Relaxed point defects in CoIrP4 (P21)

Each is one defect in a periodic cell, named by the atoms that it adds and removes. Nearby atoms may have rearranged, and its site needn't be the most stable one. Unless it was free, the lattice is the bulk crystal's, which may come from another functional.

One interstitial P atom (Co12Ir12P49, charge -3), loosely relaxed in r2SCAN:
73
Lattice="1.1752 0 10.5936 7.9055 -5.6841 -5.2667 7.9055 5.6841 -5.2667" pbc="T T T"
Ir 13.262 0.01 -8.106
P 12.638 -2.127 -7.527
P 12.959 0.718 -5.81
P 9.915 -3.632 -5.593
P 9.903 2.076 -5.593
Co 12.125 -2.768 -5.471
Co 12.018 2.743 -5.457
Co 9.365 0 -5.054
Co 15.042 0.017 -5.042
P 11.497 -0.722 -4.933
P 8.504 -2.14 -4.713
P 8.457 3.572 -4.74
P 6.128 -3.478 -3.303
P 6.117 2.212 -3.34
P 11.802 2.178 -3.273
P 8.901 -5.029 -3.063
P 8.824 0.699 -3.034
P 14.461 0.696 -3.003
Ir 5.336 0.005 -2.804
Ir 11.006 0 -2.793
Ir 16.623 -0.001 -2.829
Ir 8.217 2.866 -2.465
Ir 8.244 -2.856 -2.43
P 4.741 -2.15 -2.186
P 10.4 -2.149 -2.204
P 10.429 3.527 -2.205
P 7.468 -0.664 -1.982
P 7.479 5.056 -1.967
P 13.102 -0.65 -1.9
P 5.315 1.018 -0.665
P 10.745 0.735 -0.503
P 7.729 -3.586 -0.308
P 7.761 2.129 -0.325
Co 9.876 -2.827 -0.159
P 13.367 2.124 -0.246
Co 9.887 2.871 -0.158
Co 1.245 0.011 0.064
Co 7.353 0.043 0.076
P 14.91 -0.71 0.345
Co 12.779 0.032 0.271
P 9.274 4.949 0.338
P 9.315 -0.721 0.362
P 3.094 -1.038 0.469
P 6.203 -2.055 0.587
P 11.921 -2.105 0.622
P 6.289 3.579 0.593
P 5.034 -0.179 1.01
P 9.527 -3.496 1.985
P 3.872 2.216 1.999
P 9.536 2.191 1.985
P 12.249 0.689 2.315
P 6.571 0.681 2.358
Ir 8.798 0.004 2.516
Ir 3.218 0.002 2.656
Ir 5.993 -2.847 2.895
Ir 11.634 -2.838 2.898
Ir 5.958 2.847 2.887
Ir 11.628 2.829 2.888
P 8.172 -2.148 3.065
P 8.143 3.528 3.051
P 10.876 -0.654 3.382
P 5.297 -0.669 3.562
P 8.38 -4.926 4.71
P 2.848 0.749 4.829
P 8.46 0.749 4.772
P 5.464 2.126 5.034
Co 7.598 -2.814 5.111
Co 7.585 2.864 5.099
Co 4.896 0.03 5.631
P 7.018 -0.722 5.654
P 4.029 -2.104 5.905
P 4.317 0.69 7.617
P 2.901 -0.661 8.588

One interstitial P atom (Co12Ir12P49, charge +2, atomic moments summing to 0.8 μB), loosely relaxed in r2SCAN:
73
Lattice="1.1752 0 10.5936 7.9055 -5.6841 -5.2667 7.9055 5.6841 -5.2667" pbc="T T T"
Ir 13.269 0 -8.091
P 12.637 -2.138 -7.516
P 12.971 0.723 -5.815
P 9.855 -3.529 -5.57
P 9.919 2.101 -5.579
Co 12.019 -2.795 -5.478
Co 12.059 2.827 -5.507
Co 9.361 0.029 -5.021
Co 15.04 0.017 -5.018
P 11.491 -0.707 -4.936
P 8.466 -2.074 -4.67
P 8.455 3.574 -4.688
P 6.141 -3.505 -3.326
P 6.127 2.194 -3.308
P 11.792 2.189 -3.316
P 8.843 -4.988 -2.99
P 8.821 0.696 -2.981
P 14.476 0.683 -2.971
Ir 5.34 -0.002 -2.831
Ir 11.005 0.005 -2.802
Ir 16.658 -0.002 -2.802
Ir 8.23 -2.844 -2.396
Ir 8.242 2.855 -2.415
P 4.756 -2.179 -2.276
P 10.392 -2.129 -2.212
P 10.431 3.538 -2.248
P 13.1 -0.65 -1.891
P 7.432 -0.641 -1.898
P 7.467 5.03 -1.909
P 4.627 0.806 -0.76
P 10.761 0.741 -0.522
P 7.764 -3.608 -0.293
P 7.761 2.089 -0.296
Co 9.889 -2.828 -0.186
P 13.376 2.104 -0.242
Co 9.883 2.877 -0.19
P 3.276 -0.81 0.033
Co 1.329 0.042 0.241
Co 7.365 -0.021 0.234
Co 12.796 0.02 0.282
P 9.279 4.953 0.328
P 9.371 -0.738 0.4
P 14.92 -0.729 0.37
P 6.216 -2.165 0.617
P 11.926 -2.1 0.633
P 6.245 3.526 0.584
P 5.243 -0.156 1.055
P 9.531 -3.494 1.977
P 9.55 2.19 1.986
P 3.877 2.268 1.961
P 12.258 0.683 2.324
Ir 3.21 0.013 2.399
Ir 8.817 -0.006 2.53
P 6.662 0.718 2.458
Ir 5.979 -2.859 2.902
Ir 11.622 -2.836 2.905
Ir 5.972 2.85 2.898
Ir 11.637 2.826 2.888
P 8.173 -2.159 3.075
P 8.16 3.531 3.059
P 10.891 -0.651 3.408
P 5.258 -0.686 3.543
P 8.428 -4.943 4.738
P 2.846 0.734 4.713
P 8.492 0.751 4.794
P 5.464 2.136 5.037
Co 7.607 -2.822 5.112
Co 7.607 2.868 5.114
Co 4.867 0.025 5.579
P 7.056 -0.729 5.667
P 4.015 -2.119 5.892
P 4.297 0.702 7.559
P 2.927 -0.674 8.599

One interstitial P atom (Co12Ir12P49, charge +4, atomic moments summing to 1 μB), loosely relaxed in r2SCAN:
73
Lattice="1.1752 0 10.5936 7.9055 -5.6841 -5.2667 7.9055 5.6841 -5.2667" pbc="T T T"
Ir 13.263 -0.001 -8.092
P 12.637 -2.139 -7.524
P 12.965 0.714 -5.824
P 9.88 -3.537 -5.569
P 9.907 2.094 -5.588
Co 12.045 -2.793 -5.475
Co 12.046 2.821 -5.508
Co 9.359 0.023 -5.036
Co 15.038 0.036 -5.01
P 11.493 -0.709 -4.939
P 8.477 -2.089 -4.681
P 8.46 3.572 -4.692
P 6.139 -3.512 -3.332
P 6.129 2.198 -3.321
P 11.78 2.181 -3.314
P 8.848 -4.992 -2.988
P 8.831 0.703 -2.994
P 14.482 0.679 -2.952
Ir 5.368 -0.006 -2.823
Ir 11.005 -0.001 -2.808
Ir 8.232 -2.85 -2.404
Ir 8.233 2.854 -2.418
P 4.75 -2.184 -2.288
P 10.391 -2.132 -2.217
P 10.421 3.532 -2.248
P 7.466 -0.657 -1.942
P 13.094 -0.644 -1.881
P 7.464 5.034 -1.911
P 4.746 0.84 -0.731
P 10.753 0.75 -0.531
P 7.776 -3.599 -0.3
P 7.746 2.142 -0.295
Co 9.873 -2.82 -0.188
P 13.381 2.097 -0.231
Co 9.875 2.876 -0.191
P 3.298 -0.831 0.031
Co 1.372 0.034 0.245
Co 7.258 0.032 0.207
Co 12.789 0.02 0.282
P 9.287 4.961 0.332
P 9.348 -0.728 0.371
P 14.927 -0.729 0.374
P 6.133 -2.243 0.626
P 11.92 -2.095 0.637
P 6.23 3.55 0.601
P 5.244 -0.164 1.119
P 9.538 -3.49 1.982
P 9.544 2.196 1.982
P 3.88 2.268 1.964
P 12.248 0.678 2.321
Ir 3.221 -0.004 2.402
Ir 8.763 -5.68 2.47
Ir 8.78 -0.006 2.486
P 6.652 0.735 2.522
Ir 5.969 -2.866 2.911
Ir 11.627 -2.841 2.907
Ir 11.639 2.825 2.885
Ir 5.966 2.865 2.904
P 8.166 -2.164 3.069
P 8.16 3.539 3.059
P 10.868 -0.657 3.394
P 5.248 -0.707 3.576
P 8.445 -4.944 4.744
P 2.851 0.739 4.717
P 8.5 0.746 4.785
P 5.46 2.147 5.042
Co 7.613 -2.822 5.108
Co 7.609 2.869 5.107
Co 4.876 0.029 5.585
P 7.064 -0.733 5.667
P 4.01 -2.122 5.892
P 4.318 0.705 7.567
P 2.945 -0.676 8.59

One interstitial P atom (Co12Ir12P49, charge -2, atomic moments summing to 0.8 μB), loosely relaxed in r2SCAN:
73
Lattice="1.1752 0 10.5936 7.9055 -5.6841 -5.2667 7.9055 5.6841 -5.2667" pbc="T T T"
Ir 13.262 0.009 -8.105
P 12.636 -2.124 -7.529
P 12.961 0.72 -5.813
P 9.921 -3.624 -5.596
P 9.904 2.073 -5.598
Co 12.121 -2.764 -5.472
Co 12.025 2.76 -5.455
Co 9.365 0.003 -5.051
Co 15.038 0.021 -5.042
P 11.499 -0.719 -4.936
P 8.502 -2.14 -4.715
P 8.46 3.571 -4.74
P 6.129 -3.482 -3.306
P 6.121 2.212 -3.338
P 11.798 2.178 -3.267
P 8.908 -5.026 -3.065
P 8.825 0.701 -3.03
P 14.462 0.693 -2.998
Ir 5.335 0.004 -2.808
Ir 11.004 0 -2.798
Ir 16.624 -0.001 -2.826
Ir 8.227 2.869 -2.455
Ir 8.243 -2.856 -2.433
P 4.738 -2.15 -2.199
P 10.399 -2.148 -2.205
P 10.432 3.529 -2.186
P 7.465 -0.667 -1.992
P 7.484 5.06 -1.967
P 13.1 -0.65 -1.898
P 5.276 1.027 -0.679
P 10.736 0.73 -0.506
P 7.737 -3.588 -0.312
P 7.737 2.129 -0.327
Co 9.871 -2.826 -0.161
P 13.368 2.119 -0.249
Co 9.872 2.865 -0.163
Co 1.284 0.007 0.061
Co 7.306 0.031 0.068
P 14.912 -0.709 0.348
Co 12.776 0.032 0.268
P 9.269 4.95 0.341
P 9.293 -0.723 0.359
P 3.139 -1.031 0.476
P 6.196 -2.093 0.574
P 11.916 -2.102 0.619
P 6.283 3.586 0.598
P 5.082 -0.147 1.027
P 9.528 -3.497 1.985
P 3.874 2.219 2.003
P 9.532 2.185 1.987
P 12.248 0.689 2.312
P 6.582 0.684 2.39
Ir 8.793 0.001 2.518
Ir 3.224 -0.002 2.652
Ir 5.99 -2.85 2.892
Ir 11.634 -2.835 2.896
Ir 5.965 2.847 2.894
Ir 11.628 2.831 2.887
P 8.172 -2.153 3.065
P 8.147 3.53 3.051
P 10.876 -0.655 3.381
P 5.298 -0.676 3.569
P 8.394 -4.929 4.713
P 8.464 0.745 4.779
P 2.844 0.752 4.827
P 5.459 2.128 5.036
Co 7.597 -2.815 5.112
Co 7.589 2.866 5.101
Co 4.892 0.027 5.628
P 7.018 -0.726 5.656
P 4.021 -2.108 5.903
P 4.315 0.693 7.609
P 2.904 -0.659 8.584

Co in place of one P atom (Co13Ir12P47, charge +2, atomic moments summing to 2 μB), loosely relaxed in r2SCAN:
72
Lattice="1.1752 0 10.5936 7.9055 -5.6841 -5.2667 7.9055 5.6841 -5.2667" pbc="T T T"
Ir 13.232 -0.011 -8.102
P 12.635 -2.156 -7.514
P 12.99 0.735 -5.82
P 10.128 -3.776 -5.586
P 9.966 2.146 -5.589
Co 12.111 -2.832 -5.466
Co 8.671 -2.136 -5.539
Co 15.039 0.022 -5.039
Co 9.432 0.109 -5.04
P 11.56 -0.713 -4.926
P 8.484 3.542 -4.699
P 6.097 -3.514 -3.313
P 6.107 2.189 -3.322
P 11.802 2.19 -3.293
P 8.812 -5.022 -3
P 8.824 0.697 -2.997
P 14.484 0.688 -2.984
Ir 5.327 0.009 -2.833
Ir 11.006 0.004 -2.828
Ir 8.161 -2.875 -2.449
Ir 8.214 2.838 -2.41
P 10.364 -2.152 -2.282
P 4.732 -2.146 -2.26
P 10.403 3.526 -2.23
P 7.426 -0.674 -1.963
P 13.095 -0.666 -1.908
P 7.432 5.012 -1.935
P 5.085 0.726 -0.548
P 10.72 0.736 -0.54
P 7.723 -3.565 -0.334
P 7.71 2.112 -0.287
P 13.354 2.106 -0.266
Co 4.214 -2.829 -0.206
Co 9.859 -2.817 -0.216
Co 9.856 2.866 -0.19
Co 1.483 -0.031 0.221
Co 7.125 0.021 0.232
P 3.644 -0.754 0.345
P 9.267 -0.724 0.334
Co 12.774 0.009 0.259
P 9.274 4.955 0.34
P 14.924 -0.743 0.367
P 6.26 -2.105 0.562
P 11.909 -2.117 0.613
P 6.266 3.575 0.602
P 9.532 -3.495 1.95
P 3.877 2.183 1.974
P 9.528 2.193 1.967
P 6.574 0.688 2.285
P 12.248 0.7 2.292
Ir 3.094 -0.013 2.456
Ir 8.755 0.012 2.463
Ir 8.756 5.68 2.464
Ir 5.997 -2.843 2.877
Ir 11.595 -2.838 2.934
Ir 5.974 2.835 2.879
Ir 11.635 2.843 2.876
P 8.186 -2.155 3.075
P 8.153 3.531 3.051
P 5.205 -0.66 3.36
P 10.839 -0.611 3.366
P 2.822 0.738 4.729
P 8.473 -4.978 4.76
P 8.493 0.737 4.767
P 5.462 2.107 5.002
Co 7.562 -2.863 5.149
Co 7.608 2.861 5.103
Co 4.874 0.027 5.526
P 7.037 -0.734 5.652
P 4.002 -2.102 5.856
P 4.319 0.69 7.567
P 2.942 -0.667 8.619

Co in place of one P atom (Co13Ir12P47, charge +4), relaxed in r2SCAN:
72
Lattice="1.1752 0 10.5936 7.9055 -5.6841 -5.2667 7.9055 5.6841 -5.2667" pbc="T T T"
Ir 13.252 -0.018 -8.101
P 12.625 -2.162 -7.511
P 12.997 0.751 -5.824
P 9.985 2.154 -5.577
P 9.972 -3.643 -5.525
Co 12.1 -2.809 -5.461
Co 15.034 0.022 -5.036
Co 9.447 0.124 -5.044
P 11.568 -0.693 -4.934
P 8.502 3.549 -4.71
P 6.113 -3.518 -3.341
P 6.089 2.174 -3.319
P 11.795 2.193 -3.304
P 8.811 -5.026 -2.988
P 8.807 0.68 -3.009
P 14.483 0.681 -2.987
Ir 5.332 -0.002 -2.818
Ir 11.002 0.003 -2.822
Ir 8.16 -2.886 -2.408
Ir 8.195 2.824 -2.415
P 4.743 -2.152 -2.256
P 10.377 -2.157 -2.252
P 10.392 3.514 -2.236
P 7.433 -0.685 -1.936
P 13.102 -0.653 -1.912
P 7.438 5 -1.933
P 5.069 0.748 -0.545
P 10.717 0.73 -0.527
P 7.731 -3.57 -0.311
P 7.7 2.111 -0.283
P 13.344 2.105 -0.267
Co 4.22 -2.816 -0.212
Co 9.882 -2.819 -0.202
Co 9.855 2.856 -0.193
Co 1.472 -0.009 0.229
Co 7.125 0.014 0.247
P 3.638 -0.732 0.34
P 9.268 -0.726 0.343
Co 12.776 0.008 0.25
P 9.267 4.944 0.33
P 14.935 -0.756 0.366
P 6.254 -2.101 0.567
P 11.923 -2.117 0.59
P 6.246 3.582 0.601
P 9.53 -3.52 1.944
P 3.87 2.19 1.962
P 9.528 2.184 1.992
P 6.58 0.673 2.305
P 12.28 0.716 2.272
Ir 3.095 -0.016 2.461
Ir 8.778 -0.011 2.501
Ir 8.761 5.671 2.457
Ir 5.985 -2.852 2.868
Ir 11.58 -2.828 2.934
Ir 5.969 2.836 2.887
Ir 11.64 2.847 2.87
P 8.197 -2.202 3.074
P 8.154 3.523 3.057
P 5.207 -0.67 3.369
P 10.884 -0.575 3.357
Co 9.817 -2.013 4.734
P 2.831 0.725 4.735
P 8.483 -4.999 4.766
P 8.517 0.695 4.812
P 5.484 2.095 5.022
Co 7.542 -2.904 5.142
Co 7.622 2.853 5.108
Co 4.878 0.02 5.531
P 7.044 -0.77 5.665
P 3.999 -2.105 5.852
P 4.325 0.697 7.575
P 2.944 -0.653 8.639

Co in place of one P atom (Co13Ir12P47, charge -2, atomic moments summing to 2 μB), loosely relaxed in r2SCAN:
72
Lattice="1.1752 0 10.5936 7.9055 -5.6841 -5.2667 7.9055 5.6841 -5.2667" pbc="T T T"
Ir 13.259 -0.004 -8.102
P 12.652 -2.157 -7.51
P 12.992 0.74 -5.813
P 9.986 2.153 -5.569
P 9.931 -3.537 -5.503
Co 12.154 -2.82 -5.474
Co 15.044 0.008 -5.021
Co 9.452 0.121 -5.044
P 11.525 -0.718 -4.947
Co 8.489 -2.12 -4.832
P 8.51 3.58 -4.703
P 6.156 -3.494 -3.347
P 6.121 2.187 -3.325
P 11.775 2.181 -3.314
P 8.827 -5.008 -2.996
P 8.826 0.68 -3.019
P 14.485 0.679 -2.98
Ir 5.357 -0.005 -2.833
Ir 11.01 -0.009 -2.808
Ir 8.211 -2.881 -2.381
Ir 8.217 2.829 -2.409
P 4.76 -2.156 -2.266
P 10.377 -2.169 -2.278
P 10.402 3.519 -2.234
P 7.459 -0.674 -1.951
P 13.105 -0.672 -1.905
P 7.447 5.015 -1.926
P 5.076 0.737 -0.553
P 10.721 0.718 -0.529
P 7.717 -3.574 -0.279
P 7.717 2.102 -0.285
P 13.325 2.092 -0.288
Co 4.225 -2.8 -0.222
Co 9.87 -2.832 -0.176
Co 9.852 2.856 -0.182
Co 1.464 0.005 0.227
Co 7.133 0.01 0.241
P 3.615 -0.721 0.321
Co 12.765 -0.003 0.269
P 9.276 -0.743 0.361
P 14.929 -0.74 0.364
P 9.279 4.95 0.354
P 6.272 -2.11 0.585
P 11.921 -2.131 0.618
P 6.274 3.56 0.598
P 3.884 2.182 1.946
P 9.542 -3.497 2.006
P 9.545 2.175 1.992
P 6.59 0.671 2.294
P 12.243 0.679 2.316
Ir 3.106 -0.013 2.457
Ir 8.769 -0.016 2.489
Ir 8.764 5.673 2.481
Ir 5.951 -2.858 2.841
Ir 11.642 -2.85 2.911
Ir 5.984 2.823 2.878
Ir 11.652 2.848 2.879
P 8.176 -2.178 3.138
P 8.167 3.519 3.065
P 5.206 -0.67 3.364
P 10.857 -0.662 3.443
P 2.83 0.727 4.742
P 8.464 -4.939 4.764
P 8.529 0.695 4.792
P 5.473 2.097 5.004
Co 7.472 -2.903 5.083
Co 7.62 2.854 5.108
Co 4.876 0.015 5.526
P 7.09 -0.777 5.648
P 4.004 -2.122 5.862
P 4.346 0.691 7.585
P 2.966 -0.652 8.652

Co in place of one P atom (Co13Ir12P47, charge -4), loosely relaxed in r2SCAN:
72
Lattice="1.1752 0 10.5936 7.9055 -5.6841 -5.2667 7.9055 5.6841 -5.2667" pbc="T T T"
Ir 13.251 -0.006 -8.084
P 12.646 -2.16 -7.501
P 12.992 0.75 -5.808
Co 8.542 -2.077 -5.649
P 9.988 2.165 -5.575
P 9.946 -3.595 -5.511
Co 9.473 0.162 -5.063
P 11.527 -0.707 -4.954
Co 15.047 0.017 -5.042
P 8.514 3.581 -4.714
P 6.13 -3.495 -3.333
P 6.117 2.184 -3.317
P 11.782 2.187 -3.305
P 8.824 -5.004 -3.027
P 8.825 0.685 -3.041
P 14.48 0.687 -2.996
Ir 5.363 -0.007 -2.808
Ir 11.006 -0.007 -2.815
Ir 8.185 -2.888 -2.435
Ir 8.218 2.837 -2.419
P 4.745 -2.158 -2.258
P 10.351 -2.171 -2.315
P 10.404 3.523 -2.231
P 7.467 -0.681 -1.979
P 13.1 -0.668 -1.917
P 7.449 5.023 -1.943
P 5.074 0.734 -0.546
P 10.712 0.718 -0.54
P 7.735 -3.558 -0.327
P 7.717 2.104 -0.296
P 13.328 2.103 -0.297
Co 4.225 -2.796 -0.211
Co 9.877 -2.83 -0.182
Co 4.255 2.86 -0.202
Co 9.842 2.864 -0.184
Co 1.47 -0.012 0.209
Co 7.131 0.01 0.22
P 3.614 -0.728 0.328
Co 12.744 0.001 0.25
P 9.27 4.958 0.346
P 9.272 -0.741 0.354
P 14.914 -0.738 0.37
P 6.291 -2.107 0.571
P 11.922 -2.125 0.612
P 6.275 3.562 0.582
P 3.868 2.188 1.945
P 9.542 -3.498 1.976
P 9.526 2.184 1.987
P 6.586 0.674 2.281
P 12.239 0.677 2.298
Ir 3.105 -0.01 2.464
Ir 8.762 -0.006 2.48
Ir 8.757 5.677 2.479
Ir 5.952 -2.855 2.815
Ir 11.629 -2.853 2.914
Ir 5.971 2.828 2.852
Ir 11.637 2.848 2.859
P 8.153 3.522 3.075
P 8.245 -2.197 3.184
P 5.216 -0.668 3.355
P 10.818 -0.655 3.459
P 2.821 0.738 4.733
P 8.445 -4.924 4.777
P 8.527 0.684 4.804
P 5.466 2.106 4.992
Co 7.627 2.865 5.123
Co 7.438 -2.929 5.159
Co 4.843 0.029 5.499
P 7.1 -0.793 5.665
P 3.994 -2.117 5.842
P 4.345 0.687 7.564
P 2.96 -0.649 8.631

Co in place of one P atom (Co13Ir12P47, charge +3, atomic moments summing to 0.8 μB), loosely relaxed in r2SCAN:
72
Lattice="1.1752 0 10.5936 7.9055 -5.6841 -5.2667 7.9055 5.6841 -5.2667" pbc="T T T"
Ir 13.24 -0.012 -8.104
P 12.625 -2.157 -7.51
P 12.995 0.748 -5.824
Co 8.677 -2.082 -5.74
P 9.978 2.155 -5.582
P 10.026 -3.688 -5.522
Co 12.111 -2.815 -5.46
Co 9.447 0.122 -5.054
Co 15.039 0.019 -5.04
P 11.566 -0.697 -4.931
P 8.494 3.548 -4.705
P 6.111 -3.511 -3.335
P 6.096 2.185 -3.32
P 11.801 2.192 -3.3
P 8.812 -5.023 -2.994
P 8.816 0.687 -3.01
P 14.491 0.686 -2.989
Ir 5.33 0.005 -2.824
Ir 11.005 0.001 -2.824
Ir 8.159 -2.884 -2.415
Ir 8.204 2.831 -2.415
P 10.367 -2.154 -2.263
P 4.739 -2.148 -2.259
P 10.398 3.518 -2.234
P 7.431 -0.677 -1.95
P 13.101 -0.655 -1.918
P 7.432 5.008 -1.937
P 5.073 0.739 -0.542
P 10.716 0.731 -0.532
P 7.727 -3.571 -0.314
P 7.705 2.109 -0.286
P 13.35 2.105 -0.269
Co 4.218 -2.818 -0.211
Co 9.87 -2.82 -0.205
Co 9.851 2.856 -0.194
Co 1.474 -0.021 0.226
Co 7.121 0.018 0.241
P 3.635 -0.741 0.34
P 9.262 -0.724 0.336
Co 12.772 0.01 0.251
P 9.271 4.943 0.337
P 14.929 -0.749 0.363
P 6.255 -2.101 0.566
P 11.912 -2.119 0.602
P 6.257 3.576 0.596
P 9.531 -3.512 1.944
P 3.868 2.186 1.972
P 9.523 2.185 1.973
P 6.578 0.681 2.299
P 12.262 0.705 2.281
Ir 3.094 -0.018 2.459
Ir 8.77 -0.001 2.482
Ir 8.763 5.67 2.461
Ir 5.994 -2.85 2.866
Ir 11.578 -2.83 2.946
Ir 5.968 2.836 2.883
Ir 11.637 2.844 2.869
P 8.216 -2.183 3.088
P 8.152 3.522 3.052
P 5.209 -0.666 3.365
P 10.851 -0.586 3.377
P 2.829 0.727 4.734
P 8.475 -4.984 4.76
P 8.508 0.716 4.797
P 5.473 2.101 5.015
Co 7.547 -2.89 5.134
Co 7.616 2.858 5.107
Co 4.877 0.022 5.53
P 7.047 -0.756 5.659
P 4.001 -2.109 5.853
P 4.323 0.695 7.574
P 2.944 -0.662 8.634

Co in place of one P atom (Co13Ir12P47, charge +1, atomic moments summing to 3 μB), loosely relaxed in r2SCAN:
72
Lattice="1.1752 0 10.5936 7.9055 -5.6841 -5.2667 7.9055 5.6841 -5.2667" pbc="T T T"
Ir 13.24 -0.014 -8.103
P 12.636 -2.156 -7.515
P 12.991 0.737 -5.822
P 9.969 2.148 -5.592
P 10.112 -3.702 -5.512
Co 12.142 -2.831 -5.475
Co 8.608 -2.158 -5.497
Co 15.045 0.022 -5.041
Co 9.435 0.102 -5.047
P 11.561 -0.717 -4.936
P 8.488 3.546 -4.703
P 6.098 -3.511 -3.32
P 6.104 2.19 -3.331
P 11.785 2.187 -3.304
P 8.82 -5.024 -3
P 8.821 0.694 -3.005
P 14.483 0.691 -2.993
Ir 5.334 0.005 -2.833
Ir 11.001 -0.002 -2.833
Ir 16.664 0 -2.799
Ir 8.175 -2.879 -2.454
Ir 8.21 2.834 -2.415
P 10.364 -2.159 -2.289
P 4.733 -2.145 -2.26
P 10.399 3.526 -2.234
P 7.437 -0.674 -1.966
P 13.094 -0.661 -1.909
P 7.437 5.011 -1.935
P 5.089 0.726 -0.552
P 10.719 0.732 -0.543
P 7.721 -3.561 -0.335
P 7.716 2.11 -0.288
P 13.341 2.105 -0.284
Co 4.212 -2.828 -0.215
Co 9.859 -2.821 -0.21
Co 9.855 2.867 -0.193
Co 1.487 -0.029 0.225
Co 7.128 0.018 0.228
P 3.64 -0.748 0.335
P 9.268 -0.726 0.338
Co 12.768 0.007 0.262
P 9.276 4.957 0.343
P 14.925 -0.74 0.364
P 6.266 -2.105 0.565
P 11.907 -2.117 0.616
P 6.276 3.573 0.598
P 9.532 -3.487 1.961
P 3.885 2.181 1.968
P 9.529 2.191 1.968
P 6.579 0.688 2.283
P 12.25 0.695 2.296
Ir 3.103 -0.015 2.454
Ir 8.76 0.009 2.466
Ir 5.962 -2.851 2.85
Ir 11.599 -2.84 2.939
Ir 5.975 2.839 2.877
Ir 11.634 2.842 2.867
P 8.156 3.534 3.049
P 8.186 -2.161 3.104
P 5.208 -0.663 3.355
P 10.84 -0.623 3.389
P 2.826 0.738 4.73
P 8.473 -4.969 4.762
P 8.498 0.733 4.767
P 5.463 2.109 5.001
Co 7.526 -2.874 5.144
Co 7.614 2.864 5.099
Co 4.877 0.029 5.525
P 7.041 -0.739 5.651
P 4.001 -2.102 5.852
P 4.325 0.692 7.578
P 2.947 -0.662 8.629

Co in place of one P atom (Co13Ir12P47, charge -1, atomic moments summing to 1.1 μB), loosely relaxed in r2SCAN:
72
Lattice="1.1752 0 10.5936 7.9055 -5.6841 -5.2667 7.9055 5.6841 -5.2667" pbc="T T T"
Ir 13.257 -0.005 -8.102
P 12.654 -2.156 -7.513
P 12.995 0.739 -5.818
P 9.98 2.142 -5.576
P 9.967 -3.529 -5.509
Co 12.154 -2.821 -5.475
Co 15.045 0.01 -5.022
Co 9.447 0.087 -5.043
P 11.55 -0.723 -4.942
Co 8.468 -2.21 -4.814
P 8.508 3.565 -4.699
P 6.148 -3.493 -3.345
P 6.119 2.187 -3.327
P 11.776 2.183 -3.31
P 8.826 -5.01 -2.987
P 8.826 0.681 -3.002
P 14.485 0.68 -2.98
Ir 5.351 -0.004 -2.832
Ir 11.008 -0.009 -2.817
Ir 8.208 -2.878 -2.377
Ir 8.216 2.83 -2.409
P 4.755 -2.156 -2.264
P 10.377 -2.168 -2.275
P 10.402 3.523 -2.232
P 7.453 -0.673 -1.946
P 13.102 -0.671 -1.903
P 7.446 5.015 -1.923
P 5.08 0.736 -0.551
P 10.722 0.721 -0.531
P 7.719 -3.574 -0.274
P 7.718 2.104 -0.283
P 13.325 2.095 -0.285
Co 4.216 -2.812 -0.217
Co 9.869 -2.829 -0.178
Co 9.854 2.859 -0.185
Co 1.465 0.011 0.232
Co 7.133 0.013 0.242
P 3.618 -0.724 0.324
Co 12.767 -0.001 0.267
P 9.276 -0.74 0.358
P 14.931 -0.736 0.364
P 9.281 4.953 0.353
P 6.269 -2.109 0.586
P 11.921 -2.127 0.615
P 6.277 3.564 0.599
P 3.888 2.181 1.949
P 9.542 -3.493 2.003
P 9.543 2.18 1.986
P 6.589 0.673 2.294
P 12.245 0.682 2.311
Ir 3.108 -0.012 2.457
Ir 8.771 -0.009 2.484
Ir 8.765 5.679 2.479
Ir 5.953 -2.858 2.847
Ir 11.642 -2.847 2.91
Ir 5.985 2.825 2.878
Ir 11.648 2.843 2.881
P 8.174 -2.169 3.127
P 8.167 3.526 3.061
P 5.205 -0.671 3.363
P 10.861 -0.656 3.423
P 2.832 0.731 4.742
P 8.468 -4.939 4.761
P 8.517 0.709 4.781
P 5.473 2.1 5.003
Co 7.48 -2.883 5.081
Co 7.623 2.856 5.105
Co 4.886 0.015 5.529
P 7.068 -0.768 5.648
P 4.001 -2.117 5.863
P 4.344 0.693 7.585
P 2.963 -0.651 8.653

Co in place of one P atom (Co13Ir12P47, charge -3, atomic moments summing to 2.9 μB), loosely relaxed in r2SCAN:
72
Lattice="1.1752 0 10.5936 7.9055 -5.6841 -5.2667 7.9055 5.6841 -5.2667" pbc="T T T"
Ir 13.26 -0.003 -8.099
P 12.661 -2.159 -7.514
P 12.992 0.741 -5.811
P 9.989 2.157 -5.568
P 9.916 -3.506 -5.527
Co 12.159 -2.819 -5.48
Co 15.042 0.007 -5.022
Co 9.46 0.125 -5.048
P 11.524 -0.719 -4.95
Co 8.46 -2.092 -4.83
P 8.515 3.585 -4.703
P 6.153 -3.492 -3.341
P 6.126 2.184 -3.325
P 11.775 2.185 -3.31
P 8.822 -4.994 -3.002
P 8.828 0.678 -3.022
P 14.484 0.678 -2.982
Ir 5.361 -0.008 -2.825
Ir 11.011 -0.006 -2.809
Ir 8.19 -2.878 -2.375
Ir 8.22 2.828 -2.412
P 4.76 -2.16 -2.263
P 10.36 -2.171 -2.282
P 10.403 3.522 -2.231
P 7.463 -0.676 -1.951
P 13.104 -0.674 -1.91
P 7.452 5.019 -1.929
P 5.076 0.739 -0.551
P 10.72 0.712 -0.527
P 7.722 -3.576 -0.278
P 7.718 2.1 -0.287
P 13.322 2.09 -0.29
Co 4.225 -2.796 -0.218
Co 9.854 2.855 -0.178
Co 9.873 -2.838 -0.15
Co 1.462 0.012 0.225
Co 7.134 0.008 0.24
P 3.61 -0.715 0.319
Co 12.768 -0.006 0.261
P 9.275 -0.75 0.368
P 14.93 -0.743 0.366
P 9.276 4.95 0.356
P 6.275 -2.114 0.585
P 11.93 -2.133 0.608
P 6.275 3.557 0.592
P 3.873 2.192 1.949
P 9.548 -3.499 2.021
P 9.544 2.172 1.995
P 6.59 0.67 2.291
P 12.242 0.676 2.313
Ir 3.102 -0.006 2.457
Ir 8.771 -0.02 2.499
Ir 8.764 5.672 2.487
Ir 5.953 -2.856 2.835
Ir 11.662 -2.859 2.893
Ir 5.984 2.821 2.867
Ir 11.649 2.848 2.876
P 8.168 3.514 3.069
P 8.18 -2.184 3.154
P 5.205 -0.669 3.358
P 10.866 -0.672 3.443
P 2.827 0.73 4.744
P 8.461 -4.94 4.769
P 8.535 0.686 4.8
P 5.476 2.098 5
Co 7.458 -2.91 5.093
Co 7.626 2.85 5.115
Co 4.876 0.01 5.517
P 7.09 -0.786 5.655
P 4.004 -2.125 5.857
P 4.35 0.685 7.575
P 2.97 -0.649 8.65
